Relaxed structures: Si0.28125Ge0.71875/Si0.90625Ge0.09375 on Si0.25Ge0.75(001)

Each layer is strained to the substrate's lattice, and an alloy is one quasirandom cell.

A superlattice of the two layers (Ge36Si60), relaxed in r2SCAN:
96
Lattice="7.9139 0 0 0 7.9139 0 0 0 32.7294" pbc="T T T"
Si 0.003 0.005 0.696
Ge 3.954 0 0.704
Ge 0 3.953 0.654
Si 3.956 3.957 0.663
Si 5.964 7.912 2.044
Si 1.949 0.023 2.063
Ge 2.001 3.932 2.063
Ge 5.913 3.961 2.055
Ge 5.936 1.945 3.441
Si 1.977 1.951 3.431
Ge 1.95 5.963 3.445
Ge 5.963 5.972 3.457
Ge 0.032 1.968 4.839
Ge 3.924 1.96 4.838
Si 0.006 5.945 4.849
Ge 3.951 5.953 4.849
Ge 0.005 3.987 6.227
Ge 3.951 3.959 6.253
Ge 0.033 7.882 6.267
Ge 3.924 7.91 6.29
Ge 1.968 3.973 7.676
Ge 5.945 3.969 7.668
Si 1.978 7.899 7.678
Ge 5.935 7.902 7.671
Ge 1.973 1.948 9.049
Ge 5.94 1.975 9.072
Ge 5.935 5.94 9.129
Ge 1.978 5.969 9.105
Ge 0.005 1.94 10.489
Ge 3.951 1.993 10.487
Si 3.947 5.924 10.494
Si 0.009 5.973 10.494
Ge 0.013 3.982 11.834
Si 3.945 3.986 11.839
Si 0.005 7.89 11.888
Ge 3.953 7.886 11.895
Ge 5.912 3.972 13.215
Si 5.965 7.9 13.229
Si 1.949 0.011 13.254
Ge 2.003 3.943 13.254
Si 1.978 1.95 14.606
Ge 5.936 1.954 14.596
Ge 5.963 5.961 14.644
Ge 1.952 5.963 14.651
Ge 0.025 1.976 16.009
Ge 3.932 1.963 16.01
Si 7.913 5.936 16.049
Ge 3.959 5.949 16.052
Si 3.957 0.007 17.415
Si 3.954 3.948 17.388
Si 0.003 3.973 17.378
Si 0.001 7.896 17.383
Si 5.941 0.003 18.722
Si 1.978 3.957 18.712
Si 5.937 3.952 18.709
Si 1.973 7.913 18.715
Si 1.975 1.974 20.04
Si 5.939 1.981 20.05
Si 1.979 5.938 20.036
Si 5.935 5.932 20.046
Si 0.005 1.976 21.373
Si 3.953 1.975 21.374
Si 0.009 5.936 21.368
Si 3.949 5.937 21.369
Si 0.004 -0.001 22.704
Si 0.03 3.956 22.684
Si 3.928 3.96 22.69
Si 3.953 7.909 22.71
Si 1.975 0.003 24.046
Si 1.974 3.954 24.046
Ge 5.94 3.979 24.024
Si 5.939 7.893 24.027
Si 1.978 1.978 25.389
Ge 5.936 1.952 25.412
Si 1.954 5.936 25.366
Si 5.96 5.961 25.387
Si 0.005 5.941 26.727
Ge 3.952 5.938 26.728
Si 0.03 1.974 26.752
Si 3.927 1.978 26.753
Si 3.947 0.021 28.086
Si 3.953 3.938 28.092
Si 0.004 3.961 28.063
Si 0.01 7.911 28.075
Si 1.981 -0.001 29.412
Si 5.933 0.003 29.394
Si 1.97 3.959 29.411
Si 5.944 3.955 29.403
Si 1.975 1.976 30.737
Si 5.938 1.973 30.73
Si 1.979 5.939 30.737
Si 5.935 5.941 30.73
Si 7.911 1.947 32.055
Si 3.959 1.996 32.058
Si 3.955 5.919 32.061
Si 0.002 5.969 32.059
